Relaxed crystal structures

RuSb16Si16Te47 (P1), relaxed in r2SCAN+rVV10:
{"group": "P1", "cell": {"a": 14.308, "b": 14.397, "c": 16.437, "alpha": 63.67, "beta": 63.43, "gamma": 59.95}, "sites": [["Sb", "1a", 0.4167, 0.4167, 0.2498], ["Sb", "1a", 0.0757, 0.0964, 0.2505], ["Sb", "1a", 0.4089, 0.4271, 0.756], ["Sb", "1a", 0.075, 0.0915, 0.7601], ["Sb", "1a", 0.4142, 0.9212, 0.248], ["Sb", "1a", 0.0818, 0.5854, 0.2606], ["Sb", "1a", 0.4224, 0.9216, 0.7466], ["Sb", "1a", 0.0736, 0.6143, 0.6857], ["Sb", "1a", 0.9111, 0.4271, 0.2507], ["Sb", "1a", 0.582, 0.083, 0.2526], ["Sb", "1a", 0.9418, 0.4752, 0.6887], ["Sb", "1a", 0.5866, 0.0893, 0.7485], ["Sb", "1a", 0.9161, 0.9202, 0.2568], ["Sb", "1a", 0.5805, 0.5911, 0.2472], ["Sb", "1a", 0.9183, 0.9194, 0.7487], ["Sb", "1a", 0.5907, 0.5911, 0.7479], ["Si", "1a", 0.2716, 0.7778, 0.18], ["Si", "1a", 0.2131, 0.7224, 0.3453], ["Si", "1a", 0.2798, 0.7839, 0.6699], ["Si", "1a", 0.224, 0.7242, 0.8338], ["Si", "1a", 0.2783, 0.2802, 0.1668], ["Si", "1a", 0.2207, 0.2282, 0.33], ["Si", "1a", 0.2828, 0.2835, 0.6632], ["Si", "1a", 0.2179, 0.2359, 0.8274], ["Si", "1a", 0.7789, 0.7819, 0.1713], ["Si", "1a", 0.7197, 0.7281, 0.3347], ["Si", "1a", 0.8136, 0.7679, 0.6475], ["Si", "1a", 0.7364, 0.7314, 0.8125], ["Si", "1a", 0.7757, 0.288, 0.1666], ["Si", "1a", 0.7211, 0.2297, 0.33], ["Si", "1a", 0.7798, 0.2847, 0.6665], ["Si", "1a", 0.725, 0.2305, 0.8308], ["Ru", "1a", -0.0193, 0.6553, 0.5666], ["Te", "1a", 0.2967, 0.9619, 0.1148], ["Te", "1a", 0.3691, 0.7083, 0.3893], ["Te", "1a", 0.1287, 0.7985, 0.1173], ["Te", "1a", 0.0209, 0.8475, 0.4233], ["Te", "1a", 0.4596, 0.6366, 0.1143], ["Te", "1a", 0.1947, 0.5477, 0.8826], ["Te", "1a", 0.295, 0.9703, 0.6137], ["Te", "1a", 0.3746, 0.7088, 0.8867], ["Te", "1a", 0.1357, 0.8163, 0.6013], ["Te", "1a", 0.0381, 0.8739, 0.8912], ["Te", "1a", 0.4636, 0.6354, 0.6125], ["Te", "1a", 0.2003, 0.0441, 0.3859], ["Te", "1a", 0.2934, 0.4665, 0.1108], ["Te", "1a", 0.3688, 0.2071, 0.3877], ["Te", "1a", 0.1278, 0.2932, 0.1141], ["Te", "1a", 0.0332, 0.3731, 0.3903], ["Te", "1a", 0.4645, 0.1323, 0.1101], ["Te", "1a", 0.2073, 0.0449, 0.8871], ["Te", "1a", 0.3132, 0.4641, 0.6028], ["Te", "1a", 0.3658, 0.212, 0.8874], ["Te", "1a", 0.1396, 0.2937, 0.6056], ["Te", "1a", 0.0345, 0.3911, 0.865], ["Te", "1a", 0.4689, 0.1341, 0.6083], ["Te", "1a", 0.701, 0.5431, 0.3894], ["Te", "1a", 0.8017, 0.9659, 0.1159], ["Te", "1a", 0.8681, 0.7107, 0.3921], ["Te", "1a", 0.6351, 0.8015, 0.1098], ["Te", "1a", 0.534, 0.8763, 0.391], ["Te", "1a", 0.9677, 0.6341, 0.1163], ["Te", "1a", 0.7241, 0.5427, 0.8701], ["Te", "1a", 0.7971, 0.9697, 0.6137], ["Te", "1a", 0.884, 0.7053, 0.8726], ["Te", "1a", 0.6379, 0.8004, 0.6113], ["Te", "1a", 0.5485, 0.8725, 0.879], ["Te", "1a", 1.1727, 0.5454, 0.4229], ["Te", "1a", 0.6997, 0.0446, 0.3899], ["Te", "1a", 0.796, 0.4731, 0.1073], ["Te", "1a", 0.8669, 0.2118, 0.3886], ["Te", "1a", 0.6211, 0.3095, 0.1143], ["Te", "1a", 0.5342, 0.3767, 0.3862], ["Te", "1a", 0.9596, 0.1404, 0.1084], ["Te", "1a", 0.7054, 0.0444, 0.8855], ["Te", "1a", 0.7961, 0.4745, 0.6002], ["Te", "1a", 0.8667, 0.2227, 0.8846], ["Te", "1a", 0.631, 0.3048, 0.6115], ["Te", "1a", 0.5364, 0.3769, 0.8881], ["Te", "1a", 0.9668, 0.1377, 0.6128]]}

NiSb15Si16Te48 (R3), relaxed in r2SCAN+rVV10:
{"group": "R3", "cell": {"a": 14.311, "c": 43.185}, "sites": [["Ni", "3a", 0, 0, 0], ["Sb", "3a", 0, 0, 0.1664], ["Sb", "3a", 0, 0, 0.5], ["Sb", "3a", 0, 0, 0.6666], ["Sb", "9b", 0.0026, 0.5013, 0.0002], ["Sb", "9b", 0.0073, 0.5037, 0.6666], ["Sb", "9b", 0.1665, 0.8327, 0.8335], ["Sb", "9b", 0.1668, 0.8329, 0.5], ["Si", "3a", 0, 0, 0.3066], ["Si", "3a", 0, 0, 0.3602], ["Si", "3a", 0, 0, 0.8067], ["Si", "3a", 0, 0, 0.8602], ["Si", "9b", 0.0001, 0.4993, 0.8602], ["Si", "9b", 0.0003, 0.4997, 0.8067], ["Si", "9b", 0.1673, 0.3369, 0.64], ["Si", "9b", 0.1675, 0.8305, 0.6934], ["Te", "9b", 0, 0.332, 0.0455], ["Te", "9b", 0.0002, 0.8338, 0.2123], ["Te", "9b", 0.0013, 0.1676, 0.2877], ["Te", "9b", 0.0008, 0.1695, 0.6212], ["Te", "9b", 0.0009, 0.334, 0.5458], ["Te", "9b", 0.0011, 0.6672, 0.6213], ["Te", "9b", 0.0011, 0.6667, 0.7877], ["Te", "9b", 0.0015, 0.8321, 0.7122], ["Te", "9b", 0.0007, 0.8334, 0.3791], ["Te", "9b", 0.1518, 0.0007, 0.9586], ["Te", "9b", 0.1518, 0.1512, 0.0414], ["Te", "9b", 0.1666, 0.0003, 0.4544], ["Te", "9b", 0.1671, 0.1662, 0.8791], ["Te", "9b", 0.1669, 0.4993, 0.7877], ["Te", "9b", 0.1666, 0.4999, 0.4545], ["Te", "9b", 0.1667, 0.667, 0.2123]]}

CoSb16Si15Te48 (R3), relaxed in r2SCAN+rVV10:
{"group": "R3", "cell": {"a": 14.35, "c": 43.167}, "sites": [["Co", "3a", 0, 0, 0], ["Sb", "3a", 0, 0, 0.1352], ["Sb", "3a", 0, 0, 0.3005], ["Sb", "3a", 0, 0, 0.634], ["Sb", "3a", 0, 0, 0.802], ["Sb", "9b", 0, 0.5, 0.8018], ["Sb", "9b", 0.0035, 0.5036, 0.6364], ["Sb", "9b", 0.1664, 0.8329, 0.4688], ["Sb", "9b", 0.1668, 0.8299, 0.6362], ["Si", "3a", 0, 0, 0.4418], ["Si", "3a", 0, 0, 0.4953], ["Si", "3a", 0, 0, 0.949], ["Si", "9b", 0.0001, 0.4989, 0.9415], ["Si", "9b", 0, 0.4986, 0.9951], ["Si", "9b", 0.0001, 0.5003, 0.4419], ["Si", "9b", 0.0001, 0.5002, 0.4954], ["Te", "9b", 0.0004, 0.1629, 0.9251], ["Te", "9b", 0, 0.1671, 0.5892], ["Te", "9b", 0.0003, 0.1667, 0.7565], ["Te", "9b", 0, 0.6662, 0.0898], ["Te", "9b", 0, 0.6664, 0.5903], ["Te", "9b", 0.0003, 0.8331, 0.1807], ["Te", "9b", 0.0001, 0.8333, 0.8476], ["Te", "9b", 0.0005, 0.1667, 0.4231], ["Te", "9b", 0.0006, 0.3335, 0.8476], ["Te", "9b", 0.001, 0.3341, 0.6813], ["Te", "9b", 0.0021, 0.8361, 0.347], ["Te", "9b", 0.1643, 0.667, 0.6798], ["Te", "9b", 0.1661, 0.1643, 0.6803], ["Te", "9b", 0.1662, 0.4992, 0.9225], ["Te", "9b", 0.1668, 0.0008, 0.0896], ["Te", "9b", 0.1668, 0.1664, 0.5141]]}

AgSb15Si16Te48 (R3), relaxed in r2SCAN+rVV10:
{"group": "R3", "cell": {"a": 14.324, "c": 43.173}, "sites": [["Ag", "3a", 0, 0, 0], ["Sb", "3a", 0, 0, 0.1664], ["Sb", "3a", 0, 0, 0.4997], ["Sb", "3a", 0, 0, 0.6665], ["Sb", "9b", 0.0026, 0.5014, 0.0001], ["Sb", "9b", 0.0095, 0.5047, 0.6665], ["Sb", "9b", 0.1665, 0.3337, 0.8336], ["Sb", "9b", 0.1665, 0.8329, 0.4999], ["Si", "3a", 0, 0, 0.3065], ["Si", "3a", 0, 0, 0.3602], ["Si", "3a", 0, 0, 0.8064], ["Si", "3a", 0, 0, 0.8599], ["Si", "9b", 0.0002, 0.5, 0.86], ["Si", "9b", 0.0002, 0.5005, 0.8064], ["Si", "9b", 0.1645, 0.3342, 0.6398], ["Si", "9b", 0.1647, 0.8303, 0.6934], ["Te", "9b", 0.0001, 0.1668, 0.7877], ["Te", "9b", 0, 0.3336, 0.8792], ["Te", "9b", 0.0004, 0.6676, 0.7878], ["Te", "9b", 0.0001, 0.8332, 0.3789], ["Te", "9b", 0.0002, 0.8331, 0.5454], ["Te", "9b", 0.001, 0.1673, 0.2878], ["Te", "9b", 0.0024, 0.3352, 0.7119], ["Te", "9b", 0.0021, 0.6677, 0.6214], ["Te", "9b", 0.1635, 0.0004, 0.9554], ["Te", "9b", 0.1636, 0.1635, 0.0445], ["Te", "9b", 0.1664, 0.1656, 0.712], ["Te", "9b", 0.1667, 0.0007, 0.4542], ["Te", "9b", 0.1672, 0.0013, 0.6213], ["Te", "9b", 0.1666, 0.1664, 0.2122], ["Te", "9b", 0.167, 0.1661, 0.8789], ["Te", "9b", 0.1667, 0.4998, 0.7876]]}

RhSb16Si16Te47 (P1), relaxed in r2SCAN+rVV10:
{"group": "P1", "cell": {"a": 14.351, "b": 14.287, "c": 16.504, "alpha": 64.46, "beta": 64.55, "gamma": 60.04}, "sites": [["Sb", "1a", 0.4167, 0.4167, 0.2498], ["Sb", "1a", 0.1099, 0.0627, 0.2345], ["Sb", "1a", 0.4439, 0.4017, 0.7284], ["Sb", "1a", 0.1077, 0.0662, 0.7304], ["Sb", "1a", 0.4434, 0.8966, 0.2337], ["Sb", "1a", 0.129, 0.5583, 0.2546], ["Sb", "1a", 0.4421, 0.8999, 0.7315], ["Sb", "1a", 0.1113, 0.5653, 0.7289], ["Sb", "1a", 0.9447, 0.4064, 0.2292], ["Sb", "1a", 0.6109, 0.0722, 0.2312], ["Sb", "1a", 0.945, 0.3988, 0.7287], ["Sb", "1a", 0.6089, 0.0659, 0.7314], ["Sb", "1a", 0.9479, 0.8949, 0.2317], ["Sb", "1a", 0.6082, 0.5656, 0.2315], ["Sb", "1a", 0.9419, 0.8986, 0.73], ["Sb", "1a", 0.6097, 0.567, 0.7313], ["Si", "1a", 0.3041, 0.7563, 0.1524], ["Si", "1a", 0.2523, 0.6778, 0.3123], ["Si", "1a", 0.3027, 0.7599, 0.6504], ["Si", "1a", 0.2498, 0.7064, 0.8116], ["Si", "1a", 0.3023, 0.2599, 0.1555], ["Si", "1a", 0.2488, 0.2054, 0.3171], ["Si", "1a", 0.3029, 0.261, 0.6474], ["Si", "1a", 0.2506, 0.2064, 0.8088], ["Si", "1a", 0.8039, 0.7594, 0.152], ["Si", "1a", 0.7506, 0.7069, 0.3136], ["Si", "1a", 0.8042, 0.7588, 0.6489], ["Si", "1a", 0.7515, 0.7048, 0.8102], ["Si", "1a", 0.804, 0.2593, 0.1508], ["Si", "1a", 0.7509, 0.2068, 0.3125], ["Si", "1a", 0.8023, 0.2594, 0.6508], ["Si", "1a", 0.7488, 0.2052, 0.8119], ["Rh", "1a", 0.2377, 0.5102, 0.3677], ["Te", "1a", 0.3213, 0.9424, 0.0981], ["Te", "1a", 0.3952, 0.6813, 0.3646], ["Te", "1a", 0.1569, 0.7737, 0.0958], ["Te", "1a", 0.0731, 0.8401, 0.3652], ["Te", "1a", 0.4897, 0.6096, 0.0941], ["Te", "1a", 0.2311, 0.5207, 0.868], ["Te", "1a", 0.3207, 0.9461, 0.5942], ["Te", "1a", 0.3969, 0.6874, 0.8691], ["Te", "1a", 0.1555, 0.7788, 0.5928], ["Te", "1a", 0.0645, 0.8563, 0.8667], ["Te", "1a", 0.4884, 0.6128, 0.5931], ["Te", "1a", 0.2317, 0.0187, 0.3716], ["Te", "1a", 0.3193, 0.4459, 0.1], ["Te", "1a", 0.3941, 0.1911, 0.3739], ["Te", "1a", 0.1566, 0.2752, 0.0983], ["Te", "1a", 0.0642, 0.354, 0.3731], ["Te", "1a", 0.4865, 0.1112, 0.0983], ["Te", "1a", 0.2314, 0.0204, 0.8675], ["Te", "1a", 0.3187, 0.4487, 0.5855], ["Te", "1a", 0.3978, 0.1866, 0.8667], ["Te", "1a", 0.156, 0.2843, 0.5872], ["Te", "1a", 0.0656, 0.3534, 0.8667], ["Te", "1a", 0.4886, 0.1116, 0.5934], ["Te", "1a", 0.7328, 0.521, 0.3676], ["Te", "1a", 0.8171, 0.9486, 0.0957], ["Te", "1a", 0.8961, 0.6888, 0.3736], ["Te", "1a", 0.654, 0.7787, 0.0967], ["Te", "1a", 0.5649, 0.8542, 0.3693], ["Te", "1a", 0.9904, 0.6148, 0.0982], ["Te", "1a", 0.7327, 0.5186, 0.8676], ["Te", "1a", 0.8228, 0.9446, 0.5923], ["Te", "1a", 0.899, 0.6856, 0.8675], ["Te", "1a", 0.655, 0.7779, 0.5938], ["Te", "1a", 0.5661, 0.852, 0.8678], ["Te", "1a", 0.9905, 0.6102, 0.5923], ["Te", "1a", 0.7334, 0.0206, 0.3678], ["Te", "1a", 0.8263, 0.4441, 0.0941], ["Te", "1a", 0.8987, 0.1878, 0.3686], ["Te", "1a", 0.6534, 0.2817, 0.0975], ["Te", "1a", 0.5654, 0.354, 0.3722], ["Te", "1a", 0.9909, 0.1103, 0.0963], ["Te", "1a", 0.7307, 0.019, 0.8684], ["Te", "1a", 0.8204, 0.4458, 0.594], ["Te", "1a", 0.8959, 0.1873, 0.8686], ["Te", "1a", 0.6549, 0.2788, 0.5936], ["Te", "1a", 0.5614, 0.3534, 0.8666], ["Te", "1a", 0.9875, 0.1117, 0.5938]]}

OsSb16Si16Te47 (P1), relaxed in r2SCAN+rVV10:
{"group": "P1", "cell": {"a": 14.31, "b": 14.4, "c": 16.424, "alpha": 63.7, "beta": 63.44, "gamma": 59.99}, "sites": [["Sb", "1a", 0.4167, 0.4167, 0.2498], ["Sb", "1a", 0.0743, 0.0973, 0.2522], ["Sb", "1a", 0.4066, 0.4267, 0.7591], ["Sb", "1a", 0.0731, 0.0913, 0.7636], ["Sb", "1a", 0.4128, 0.921, 0.2504], ["Sb", "1a", 0.0801, 0.585, 0.2646], ["Sb", "1a", 0.4204, 0.9217, 0.7494], ["Sb", "1a", 0.073, 0.6153, 0.6853], ["Sb", "1a", 0.9094, 0.4268, 0.2541], ["Sb", "1a", 0.5802, 0.0824, 0.2557], ["Sb", "1a", 0.9408, 0.4756, 0.6876], ["Sb", "1a", 0.585, 0.0892, 0.7512], ["Sb", "1a", 0.9147, 0.9205, 0.2593], ["Sb", "1a", 0.5792, 0.591, 0.2496], ["Sb", "1a", 0.9166, 0.919, 0.7515], ["Sb", "1a", 0.5886, 0.5911, 0.751], ["Si", "1a", 0.2704, 0.7771, 0.1827], ["Si", "1a", 0.2119, 0.7221, 0.3483], ["Si", "1a", 0.2782, 0.7842, 0.6725], ["Si", "1a", 0.2224, 0.7237, 0.8365], ["Si", "1a", 0.277, 0.2801, 0.169], ["Si", "1a", 0.2194, 0.2284, 0.3323], ["Si", "1a", 0.282, 0.2823, 0.6664], ["Si", "1a", 0.2156, 0.2358, 0.8307], ["Si", "1a", 0.7773, 0.7815, 0.1749], ["Si", "1a", 0.7179, 0.7279, 0.3383], ["Si", "1a", 0.8105, 0.7694, 0.6485], ["Si", "1a", 0.735, 0.7319, 0.8138], ["Si", "1a", 0.7746, 0.2881, 0.1689], ["Si", "1a", 0.7197, 0.2297, 0.3325], ["Si", "1a", 0.7781, 0.2844, 0.6692], ["Si", "1a", 0.7232, 0.2305, 0.8338], ["Os", "1a", -0.0206, 0.6565, 0.5665], ["Te", "1a", 0.2955, 0.9613, 0.1174], ["Te", "1a", 0.3678, 0.7082, 0.3921], ["Te", "1a", 0.1273, 0.7981, 0.12], ["Te", "1a", 0.0189, 0.8455, 0.4282], ["Te", "1a", 0.4589, 0.6372, 0.1159], ["Te", "1a", 0.1923, 0.5478, 0.8847], ["Te", "1a", 0.2931, 0.9706, 0.6164], ["Te", "1a", 0.3729, 0.7082, 0.8896], ["Te", "1a", 0.1339, 0.8182, 0.6035], ["Te", "1a", 0.0365, 0.8731, 0.8941], ["Te", "1a", 0.4614, 0.6353, 0.6152], ["Te", "1a", 0.1988, 0.0445, 0.3881], ["Te", "1a", 0.2915, 0.4667, 0.1125], ["Te", "1a", 0.3674, 0.208, 0.3896], ["Te", "1a", 0.1261, 0.2935, 0.1163], ["Te", "1a", 0.0318, 0.3727, 0.3934], ["Te", "1a", 0.4631, 0.132, 0.1125], ["Te", "1a", 0.2053, 0.0447, 0.8906], ["Te", "1a", 0.3145, 0.4616, 0.6056], ["Te", "1a", 0.364, 0.2119, 0.8903], ["Te", "1a", 0.1398, 0.2918, 0.608], ["Te", "1a", 0.0329, 0.391, 0.8672], ["Te", "1a", 0.4678, 0.1328, 0.6113], ["Te", "1a", 0.6991, 0.543, 0.3925], ["Te", "1a", 0.8005, 0.9654, 0.1191], ["Te", "1a", 0.8667, 0.7105, 0.3958], ["Te", "1a", 0.6344, 0.8012, 0.1124], ["Te", "1a", 0.5322, 0.8763, 0.394], ["Te", "1a", 0.9668, 0.6337, 0.1207], ["Te", "1a", 0.7229, 0.5433, 0.8718], ["Te", "1a", 0.795, 0.9707, 0.616], ["Te", "1a", 0.8818, 0.7059, 0.8748], ["Te", "1a", 0.6341, 0.8014, 0.6137], ["Te", "1a", 0.5472, 0.8725, 0.8812], ["Te", "1a", 1.166, 0.5472, 0.4318], ["Te", "1a", 0.6984, 0.0445, 0.3924], ["Te", "1a", 0.7948, 0.4732, 0.1098], ["Te", "1a", 0.8656, 0.2116, 0.3912], ["Te", "1a", 0.6203, 0.3094, 0.116], ["Te", "1a", 0.5327, 0.3766, 0.388], ["Te", "1a", 0.9581, 0.1406, 0.1105], ["Te", "1a", 0.7037, 0.0446, 0.8884], ["Te", "1a", 0.7934, 0.4747, 0.6021], ["Te", "1a", 0.865, 0.2226, 0.8878], ["Te", "1a", 0.6295, 0.3046, 0.6141], ["Te", "1a", 0.5352, 0.377, 0.8913], ["Te", "1a", 0.9653, 0.1379, 0.6157]]}

PtSb15Si16Te48 (P1), relaxed in r2SCAN+rVV10:
{"group": "P1", "cell": {"a": 14.353, "b": 14.335, "c": 16.64, "alpha": 64.4, "beta": 64.33, "gamma": 59.97}, "sites": [["Pt", "1a", 0.4137, 0.4224, 0.2497], ["Sb", "1a", 0.0829, 0.0834, 0.2504], ["Sb", "1a", 0.4163, 0.4173, 0.7498], ["Sb", "1a", 0.0833, 0.0835, 0.7508], ["Sb", "1a", 0.4183, 0.917, 0.2481], ["Sb", "1a", 0.0852, 0.5834, 0.2463], ["Sb", "1a", 0.4174, 0.9163, 0.7506], ["Sb", "1a", 0.0841, 0.5828, 0.7498], ["Sb", "1a", 0.9162, 0.4174, 0.2498], ["Sb", "1a", 0.582, 0.0856, 0.2502], ["Sb", "1a", 0.9164, 0.4159, 0.7502], ["Sb", "1a", 0.5832, 0.0831, 0.7503], ["Sb", "1a", 0.915, 0.9159, 0.2515], ["Sb", "1a", 0.582, 0.5807, 0.2541], ["Sb", "1a", 0.9171, 0.9165, 0.7497], ["Sb", "1a", 0.5832, 0.5828, 0.7507], ["Si", "1a", 0.2779, 0.7724, 0.1705], ["Si", "1a", 0.2258, 0.7195, 0.3294], ["Si", "1a", 0.2768, 0.7777, 0.6697], ["Si", "1a", 0.2237, 0.7238, 0.8297], ["Si", "1a", 0.2777, 0.2812, 0.1659], ["Si", "1a", 0.2265, 0.2301, 0.3253], ["Si", "1a", 0.277, 0.2768, 0.6694], ["Si", "1a", 0.2233, 0.2238, 0.8292], ["Si", "1a", 0.7759, 0.7769, 0.1704], ["Si", "1a", 0.7229, 0.7235, 0.3304], ["Si", "1a", 0.7781, 0.7754, 0.6696], ["Si", "1a", 0.7245, 0.7219, 0.8295], ["Si", "1a", 0.7679, 0.2804, 0.1747], ["Si", "1a", 0.719, 0.225, 0.3342], ["Si", "1a", 0.7763, 0.2759, 0.6706], ["Si", "1a", 0.7221, 0.2231, 0.8304], ["Te", "1a", 0.2271, 0.5252, 0.3705], ["Te", "1a", 0.2995, 0.9563, 0.1126], ["Te", "1a", 0.3695, 0.7062, 0.3867], ["Te", "1a", 0.1286, 0.797, 0.1131], ["Te", "1a", 0.0394, 0.8644, 0.3875], ["Te", "1a", 0.4574, 0.6057, 0.1294], ["Te", "1a", 0.2053, 0.5381, 0.8863], ["Te", "1a", 0.2948, 0.9638, 0.6144], ["Te", "1a", 0.371, 0.7051, 0.8863], ["Te", "1a", 0.1297, 0.7963, 0.6134], ["Te", "1a", 0.038, 0.8709, 0.8862], ["Te", "1a", 0.4622, 0.6296, 0.6139], ["Te", "1a", 0.2086, 0.0439, 0.3837], ["Te", "1a", 0.3006, 0.4629, 0.1163], ["Te", "1a", 0.3761, 0.2329, 0.3688], ["Te", "1a", 0.1289, 0.2944, 0.1141], ["Te", "1a", 0.0389, 0.3733, 0.3841], ["Te", "1a", 0.4626, 0.1301, 0.1127], ["Te", "1a", 0.2041, 0.0385, 0.8864], ["Te", "1a", 0.2951, 0.4625, 0.6132], ["Te", "1a", 0.3707, 0.2048, 0.8858], ["Te", "1a", 0.1298, 0.2947, 0.6134], ["Te", "1a", 0.038, 0.3716, 0.8855], ["Te", "1a", 0.4626, 0.1291, 0.6134], ["Te", "1a", 0.7049, 0.5369, 0.3876], ["Te", "1a", 0.7961, 0.9621, 0.1136], ["Te", "1a", 0.8709, 0.7042, 0.3865], ["Te", "1a", 0.629, 0.7948, 0.1138], ["Te", "1a", 0.5364, 0.8711, 0.3867], ["Te", "1a", 0.9616, 0.6289, 0.1128], ["Te", "1a", 0.7056, 0.5365, 0.886], ["Te", "1a", 0.7963, 0.9609, 0.6138], ["Te", "1a", 0.8711, 0.7042, 0.8861], ["Te", "1a", 0.6294, 0.7946, 0.6143], ["Te", "1a", 0.5386, 0.8675, 0.8874], ["Te", "1a", 0.9636, 0.6269, 0.6136], ["Te", "1a", 0.7033, 0.0383, 0.3872], ["Te", "1a", 0.7923, 0.463, 0.1158], ["Te", "1a", 0.8716, 0.2039, 0.3861], ["Te", "1a", 0.6013, 0.3118, 0.1312], ["Te", "1a", 0.5307, 0.3733, 0.3838], ["Te", "1a", 0.9528, 0.1331, 0.1165], ["Te", "1a", 0.7042, 0.0375, 0.8863], ["Te", "1a", 0.795, 0.4613, 0.6142], ["Te", "1a", 0.8676, 0.2054, 0.8882], ["Te", "1a", 0.6292, 0.2936, 0.6141], ["Te", "1a", 0.5365, 0.371, 0.8864], ["Te", "1a", 0.9621, 0.1289, 0.6142]]}

AuSb15Si16Te48 (P1), relaxed in r2SCAN+rVV10:
{"group": "P1", "cell": {"a": 14.378, "b": 14.335, "c": 16.714, "alpha": 64.27, "beta": 63.96, "gamma": 59.94}, "sites": [["Au", "1a", 0.4125, 0.4268, 0.2491], ["Sb", "1a", 0.0833, 0.0819, 0.2502], ["Sb", "1a", 0.4168, 0.4173, 0.7489], ["Sb", "1a", 0.0829, 0.0839, 0.7516], ["Sb", "1a", 0.4194, 0.917, 0.2461], ["Sb", "1a", 0.0905, 0.5818, 0.239], ["Sb", "1a", 0.4169, 0.9166, 0.7506], ["Sb", "1a", 0.0844, 0.5839, 0.7479], ["Sb", "1a", 0.9166, 0.4162, 0.2498], ["Sb", "1a", 0.581, 0.0871, 0.2499], ["Sb", "1a", 0.9163, 0.417, 0.7498], ["Sb", "1a", 0.5838, 0.0828, 0.7511], ["Sb", "1a", 0.9142, 0.9143, 0.2529], ["Sb", "1a", 0.5805, 0.5744, 0.2608], ["Sb", "1a", 0.9171, 0.9166, 0.7498], ["Sb", "1a", 0.5831, 0.5829, 0.7503], ["Si", "1a", 0.2779, 0.7745, 0.1696], ["Si", "1a", 0.2243, 0.7213, 0.3289], ["Si", "1a", 0.2772, 0.7784, 0.6688], ["Si", "1a", 0.2225, 0.7238, 0.8287], ["Si", "1a", 0.2755, 0.2826, 0.1623], ["Si", "1a", 0.2256, 0.2315, 0.322], ["Si", "1a", 0.2776, 0.2768, 0.6695], ["Si", "1a", 0.2225, 0.2244, 0.8293], ["Si", "1a", 0.7747, 0.7773, 0.1703], ["Si", "1a", 0.7226, 0.7242, 0.33], ["Si", "1a", 0.778, 0.7757, 0.6688], ["Si", "1a", 0.7238, 0.7223, 0.8286], ["Si", "1a", 0.7685, 0.2795, 0.1777], ["Si", "1a", 0.7206, 0.2237, 0.3374], ["Si", "1a", 0.7775, 0.2748, 0.673], ["Si", "1a", 0.7218, 0.2223, 0.8326], ["Te", "1a", 0.222, 0.5289, 0.3727], ["Te", "1a", 0.3014, 0.9576, 0.111], ["Te", "1a", 0.3665, 0.7078, 0.3872], ["Te", "1a", 0.1297, 0.799, 0.1118], ["Te", "1a", 0.0369, 0.8641, 0.3882], ["Te", "1a", 0.4587, 0.6123, 0.1251], ["Te", "1a", 0.2023, 0.539, 0.8826], ["Te", "1a", 0.2952, 0.9645, 0.6146], ["Te", "1a", 0.3689, 0.7048, 0.8857], ["Te", "1a", 0.1302, 0.7975, 0.6126], ["Te", "1a", 0.0368, 0.8708, 0.8859], ["Te", "1a", 0.463, 0.6303, 0.613], ["Te", "1a", 0.2084, 0.0446, 0.3818], ["Te", "1a", 0.2902, 0.4684, 0.0997], ["Te", "1a", 0.372, 0.2325, 0.369], ["Te", "1a", 0.1266, 0.2908, 0.1144], ["Te", "1a", 0.0392, 0.3753, 0.3815], ["Te", "1a", 0.4631, 0.131, 0.112], ["Te", "1a", 0.2031, 0.0391, 0.8869], ["Te", "1a", 0.2967, 0.4625, 0.613], ["Te", "1a", 0.3695, 0.2058, 0.8855], ["Te", "1a", 0.131, 0.2947, 0.6138], ["Te", "1a", 0.0369, 0.3729, 0.8847], ["Te", "1a", 0.4636, 0.1289, 0.6141], ["Te", "1a", 0.7035, 0.5378, 0.3877], ["Te", "1a", 0.7956, 0.9623, 0.1145], ["Te", "1a", 0.8717, 0.7024, 0.3849], ["Te", "1a", 0.6296, 0.7916, 0.1151], ["Te", "1a", 0.5354, 0.8726, 0.3852], ["Te", "1a", 0.9612, 0.63, 0.1124], ["Te", "1a", 0.7044, 0.537, 0.885], ["Te", "1a", 0.7968, 0.9611, 0.6138], ["Te", "1a", 0.8698, 0.7043, 0.8852], ["Te", "1a", 0.6291, 0.7951, 0.6144], ["Te", "1a", 0.5371, 0.8667, 0.8878], ["Te", "1a", 0.9627, 0.627, 0.6118], ["Te", "1a", 0.7021, 0.0382, 0.3873], ["Te", "1a", 0.7908, 0.4633, 0.1182], ["Te", "1a", 0.8769, 0.2004, 0.3856], ["Te", "1a", 0.6059, 0.3119, 0.1301], ["Te", "1a", 0.5406, 0.3672, 0.4001], ["Te", "1a", 0.9528, 0.1326, 0.118], ["Te", "1a", 0.7032, 0.0367, 0.887], ["Te", "1a", 0.796, 0.4608, 0.6147], ["Te", "1a", 0.8667, 0.2051, 0.8897], ["Te", "1a", 0.6326, 0.2915, 0.6157], ["Te", "1a", 0.5354, 0.371, 0.8868], ["Te", "1a", 0.9638, 0.1289, 0.6152]]}
